Relaxed crystal structures

MgBe4O5 (Cmc21), relaxed in r2SCAN:
{"group": "Cmc2_1", "cell": {"a": 14.36, "b": 4.81, "c": 4.431}, "sites": [["Mg", "4a", 0, 0.1916, 0.47], ["Be", "8b", 0.1107, 0.3397, -0.0027], ["Be", "8b", 0.2051, 0.1688, 0.4905], ["O", "4a", 0, 0.2165, 0.9248], ["O", "8b", 0.1184, 0.3476, 0.3632], ["O", "8b", 0.2001, 0.1591, 0.867]]}

MgBe4O5 (P21), relaxed in r2SCAN:
{"group": "P2_1", "cell": {"a": 7.508, "b": 4.431, "c": 4.857, "beta": 109.2}, "sites": [["Mg", "2a", 0.1133, 0.97, 0.1479], ["Be", "2a", 0.1064, 0.4911, 0.4804], ["Be", "2a", 0.3207, 0.4925, 0.0762], ["Be", "2a", 0.3073, 0.9851, 0.7452], ["Be", "2a", 0.5137, 0.9846, 0.3378], ["O", "2a", 0.1295, 0.4225, 0.159], ["O", "2a", 0.1009, 0.8563, 0.526], ["O", "2a", 0.3391, 0.8599, 0.0694], ["O", "2a", 0.2961, 0.3598, 0.7382], ["O", "2a", 0.5083, 0.3613, 0.3467]]}
